Relaxed structures from a DFT study of Mo substituting for Si at the (103)[010] symmetric tilt grain boundary in C11b MoSi2

They can include metastable forms and reference structures, such as a clean host or a free molecule. Learned potentials proposed many of the starting structures, and made any amorphous part.

A slab (Mo61Si119), relaxed in r2SCAN with the first 15 atoms held:
180
Lattice="8.0044 6.1925 0 -8.0044 6.1925 0 0 0 35.27" pbc="T T F"
Si -2.403 2.334 18.648
Si 0.799 2.334 18.648
Mo -4.004 4.343 18.646
Mo -0.802 4.343 18.646
Mo 2.4 4.343 18.646
Mo 5.601 4.343 18.646
Si -5.604 6.364 18.648
Si -2.403 6.364 18.648
Si 0.799 6.364 18.648
Si 4 6.364 18.648
Si 7.202 6.364 18.648
Si -4.004 8.526 18.648
Si -0.802 8.526 18.648
Si 2.4 8.526 18.648
Mo 0.799 10.535 18.646
Si -2.4 3.863 6.497
Si 0.802 3.863 6.497
Si 4.003 3.863 6.497
Si -0.798 10.055 6.497
Si 2.403 10.055 6.497
Mo -0.796 1.831 6.613
Si -7.204 6.064 6.578
Si -4.001 6.064 6.578
Si -0.8 6.064 6.579
Si 2.402 6.064 6.578
Si 5.604 6.065 6.579
Mo -5.598 8.023 6.613
Mo -2.397 8.023 6.613
Mo 0.806 8.023 6.613
Mo 4.007 8.023 6.613
Si -2.399 2.267 8.514
Si 0.803 2.267 8.514
Mo -4.002 4.352 8.529
Mo -0.801 4.352 8.529
Mo 2.401 4.352 8.529
Mo 5.603 4.352 8.529
Si -5.602 6.409 8.541
Si -2.4 6.409 8.541
Si 0.802 6.409 8.541
Si 4.003 6.409 8.541
Si 7.205 6.409 8.541
Si -4 8.46 8.514
Si -0.798 8.46 8.514
Si 2.403 8.46 8.514
Mo 0.8 10.544 8.529
Si -5.602 4.764 10.541
Si -2.4 4.764 10.541
Si 0.801 4.764 10.541
Si 4.003 4.764 10.541
Si -0.8 10.957 10.541
Mo 0.801 0.628 10.582
Si -0.8 2.685 10.564
Si 2.402 2.685 10.564
Mo -4.002 6.82 10.582
Mo -0.8 6.82 10.582
Mo 2.402 6.82 10.582
Mo 5.604 6.82 10.582
Si -2.401 8.878 10.563
Si 0.801 8.878 10.564
Si 4.003 8.878 10.564
Si -0.8 1.045 12.569
Mo -2.401 3.101 12.588
Mo 0.801 3.102 12.588
Mo 4.003 3.102 12.587
Si -4.002 5.158 12.593
Si -0.8 5.158 12.593
Si 2.402 5.158 12.593
Si 5.604 5.158 12.593
Si -5.602 7.237 12.569
Si -2.401 7.237 12.569
Si 0.801 7.237 12.569
Si 4.003 7.237 12.569
Mo -0.8 9.294 12.588
Mo 2.402 9.294 12.588
Si 0.801 11.35 12.593
Si 0.801 1.44 14.616
Si -4.002 3.525 14.589
Si -0.8 3.525 14.589
Si 2.402 3.525 14.589
Mo -5.603 5.582 14.612
Mo -2.401 5.582 14.612
Mo 0.801 5.582 14.613
Mo 4.003 5.582 14.612
Mo 7.204 5.582 14.613
Si -4.002 7.633 14.616
Si -0.8 7.633 14.616
Si 2.402 7.633 14.616
Si 5.603 7.633 14.616
Si -2.401 9.718 14.589
Si 0.801 9.718 14.589
Mo -0.799 1.862 16.63
Mo 2.403 1.862 16.629
Si -2.402 3.918 16.626
Si 0.801 3.918 16.626
Si 4.002 3.918 16.626
Si -7.204 5.996 16.628
Si -4.002 5.996 16.628
Si -0.8 5.996 16.628
Si 2.402 5.996 16.627
Si 5.603 5.996 16.628
Mo -2.4 8.055 16.629
Mo 0.802 8.055 16.629
Mo 4.004 8.055 16.63
Si -0.8 10.11 16.626
Si 2.401 10.11 16.626
Mo -0.806 1.862 20.662
Mo 2.396 1.861 20.66
Si -2.404 3.919 20.67
Si 0.797 3.919 20.669
Si 3.999 3.918 20.669
Si -7.208 5.996 20.668
Si -4.005 5.995 20.67
Si -0.802 5.996 20.668
Si 2.399 5.997 20.669
Si 5.6 5.997 20.668
Mo -2.406 8.053 20.66
Mo 0.796 8.054 20.662
Mo 3.998 8.054 20.664
Si -0.803 10.111 20.669
Si 2.398 10.111 20.67
Si 0.798 1.439 22.683
Si -4.005 3.523 22.71
Si -0.8 3.523 22.708
Si 2.395 3.523 22.702
Mo -5.609 5.582 22.683
Mo -2.402 5.582 22.683
Mo 0.799 5.582 22.683
Mo 3.999 5.584 22.684
Mo 7.2 5.582 22.683
Si -4.005 7.631 22.678
Si -0.804 7.631 22.683
Si 2.398 7.635 22.684
Si 5.601 7.635 22.684
Si -2.401 9.716 22.702
Si 0.794 9.716 22.708
Si -0.808 1.058 24.73
Mo -2.403 3.109 24.698
Mo 0.8 3.103 24.691
Mo 4 3.107 24.684
Si -4.005 5.17 24.706
Si -0.799 5.164 24.708
Si 2.398 5.165 24.705
Si 5.601 5.165 24.704
Si -5.617 7.238 24.733
Si -2.393 7.237 24.733
Si 0.803 7.25 24.729
Si 4 7.251 24.729
Mo -0.805 9.296 24.69
Mo 2.397 9.301 24.698
Si 0.794 11.357 24.708
Mo 0.784 0.622 26.736
Si 2.436 2.689 26.737
Si 4 4.768 26.733
Mo -0.789 6.815 26.736
Mo 5.598 6.845 26.75
Mo -4.005 6.861 26.717
Si -2.441 8.881 26.738
Si 4 8.914 26.742
Si -0.781 2.683 26.754
Si 0.804 4.734 26.752
Si -5.62 4.757 26.769
Si -2.389 4.757 26.768
Mo 2.401 6.845 26.751
Si 0.776 8.876 26.753
Si -0.81 10.927 26.751
Si -2.422 2.379 28.713
Mo -0.753 4.281 28.68
Mo 2.472 4.273 28.651
Mo -4.004 4.391 28.663
Si 2.416 8.573 28.712
Mo -2.475 10.467 28.651
Mo 0.747 10.474 28.68
Si 0.978 2.288 28.776
Si -5.741 6.319 28.83
Si -2.267 6.318 28.83
Si 0.805 6.313 28.768
Si 7.195 6.316 28.766
Si 4.001 6.393 28.761
Si -0.982 8.48 28.777
Mo -4.006 8.375 28.971

A slab (Mo61Si119), relaxed in r2SCAN with the first 15 atoms held:
180
Lattice="8.0044 6.1925 0 -8.0044 6.1925 0 0 0 35.27" pbc="T T F"
Si -2.403 2.334 18.648
Si 0.799 2.334 18.648
Mo -4.004 4.343 18.646
Mo -0.802 4.343 18.646
Mo 2.4 4.343 18.646
Mo 5.601 4.343 18.646
Si -5.604 6.364 18.648
Si -2.403 6.364 18.648
Si 0.799 6.364 18.648
Si 4 6.364 18.648
Si 7.202 6.364 18.648
Si -4.004 8.526 18.648
Si -0.802 8.526 18.648
Si 2.4 8.526 18.648
Mo 0.799 10.535 18.646
Si -2.4 3.865 6.497
Si 0.802 3.865 6.496
Si 4.004 3.865 6.497
Si -0.799 10.057 6.497
Si 2.403 10.057 6.497
Mo -0.796 1.832 6.613
Si -7.203 6.066 6.578
Si -4.002 6.066 6.578
Si -0.8 6.066 6.578
Si 2.402 6.066 6.578
Si 5.604 6.066 6.578
Mo -5.599 8.025 6.613
Mo -2.397 8.025 6.613
Mo 0.805 8.025 6.613
Mo 4.007 8.025 6.613
Si -2.399 2.269 8.514
Si 0.802 2.269 8.514
Mo -4.003 4.353 8.53
Mo -0.801 4.353 8.53
Mo 2.401 4.353 8.53
Mo 5.603 4.353 8.53
Si -5.602 6.411 8.541
Si -2.4 6.41 8.54
Si 0.802 6.411 8.541
Si 4.003 6.411 8.54
Si 7.205 6.411 8.54
Si -4 8.461 8.514
Si -0.799 8.461 8.514
Si 2.403 8.461 8.514
Mo 0.8 10.546 8.53
Si -5.602 4.766 10.541
Si -2.401 4.766 10.541
Si 0.801 4.766 10.541
Si 4.003 4.766 10.541
Si -0.8 10.958 10.541
Mo 0.801 0.629 10.582
Si -0.8 2.687 10.563
Si 2.402 2.687 10.563
Mo -4.002 6.822 10.582
Mo -0.8 6.822 10.582
Mo 2.402 6.822 10.582
Mo 5.604 6.822 10.582
Si -2.401 8.879 10.563
Si 0.801 8.879 10.563
Si 4.003 8.879 10.563
Si -0.8 1.046 12.569
Mo -2.401 3.103 12.588
Mo 0.801 3.102 12.588
Mo 4.003 3.103 12.588
Si -4.002 5.159 12.593
Si -0.8 5.159 12.593
Si 2.402 5.159 12.593
Si 5.603 5.159 12.593
Si -5.603 7.238 12.569
Si -2.401 7.238 12.569
Si 0.801 7.238 12.569
Si 4.003 7.238 12.569
Mo -0.8 9.295 12.588
Mo 2.402 9.295 12.587
Si 0.801 11.351 12.593
Si 0.8 1.441 14.615
Si -4.002 3.526 14.589
Si -0.8 3.526 14.589
Si 2.402 3.526 14.589
Mo -5.603 5.583 14.612
Mo -2.401 5.583 14.613
Mo 0.801 5.582 14.612
Mo 4.003 5.582 14.613
Mo 7.204 5.582 14.613
Si -4.002 7.633 14.616
Si -0.8 7.633 14.615
Si 2.401 7.633 14.615
Si 5.603 7.633 14.616
Si -2.401 9.718 14.589
Si 0.801 9.718 14.589
Mo -0.799 1.862 16.63
Mo 2.402 1.862 16.629
Si -2.401 3.918 16.625
Si 0.8 3.918 16.625
Si 4.002 3.918 16.625
Si -7.204 5.996 16.627
Si -4.003 5.996 16.626
Si -0.8 5.996 16.627
Si 2.401 5.996 16.626
Si 5.603 5.996 16.627
Mo -2.4 8.054 16.632
Mo 0.802 8.055 16.629
Mo 4.003 8.055 16.63
Si -0.8 10.11 16.625
Si 2.401 10.11 16.625
Mo -0.806 1.86 20.663
Mo 2.4 1.864 20.665
Si -2.405 3.92 20.667
Si 0.8 3.919 20.666
Si 4.001 3.919 20.67
Si -7.212 5.997 20.668
Si -4.007 5.999 20.665
Si -0.803 5.998 20.664
Si 2.404 5.997 20.666
Si 5.599 5.997 20.67
Mo -2.407 8.054 20.671
Mo 0.794 8.056 20.663
Mo 3.998 8.054 20.662
Si -0.806 10.112 20.67
Si 2.396 10.113 20.665
Si 0.795 1.442 22.679
Si -4.013 3.524 22.699
Si -0.8 3.521 22.696
Si 2.409 3.525 22.712
Mo -5.61 5.589 22.678
Mo -2.405 5.588 22.686
Mo 0.805 5.585 22.672
Mo 4 5.582 22.692
Mo 7.199 5.58 22.691
Si -4.002 7.637 22.686
Si -0.803 7.632 22.682
Si 2.401 7.636 22.677
Si 5.597 7.631 22.681
Si -2.405 9.719 22.713
Si 0.794 9.722 22.705
Si -0.81 1.053 24.735
Mo -2.412 3.098 24.68
Mo 0.805 3.105 24.685
Mo 4.009 3.118 24.729
Si -4.009 5.173 24.686
Si -0.8 5.156 24.67
Si 2.403 5.167 24.711
Si 5.591 5.158 24.736
Si 0.822 7.244 24.703
Si 3.992 7.243 24.742
Si -5.615 7.252 24.718
Si -2.408 7.278 24.739
Mo -0.81 9.305 24.721
Mo 2.386 9.306 24.686
Si 0.794 11.366 24.707
Si -0.814 2.705 26.715
Si 2.416 2.724 26.739
Si -2.404 4.736 26.7
Si 0.819 4.734 26.741
Si -5.626 4.758 26.745
Mo -0.727 6.741 26.667
Mo -4.044 6.831 26.706
Si 0.744 8.916 26.747
Si 3.992 8.915 26.707
Mo 0.797 0.658 26.755
Si 4.01 4.75 26.793
Mo 5.585 6.84 26.777
Mo 2.378 6.861 26.768
Si -0.811 10.999 26.767
Mo -2.243 8.726 27.12
Mo -0.836 4.326 28.623
Mo -3.977 4.367 28.614
Si -2.435 2.369 28.705
Si 0.722 2.391 28.686
Mo 2.334 4.38 28.68
Si -2.365 6.362 28.686
Si 2.459 8.63 28.671
Mo -2.414 10.456 28.739
Mo 0.825 10.57 28.669
Si 0.701 6.336 28.819
Si -5.55 6.378 28.806
Si 3.924 6.371 28.793
Si 7.233 6.37 28.796
Si -4.287 8.521 28.848
Si -0.435 8.456 29.032
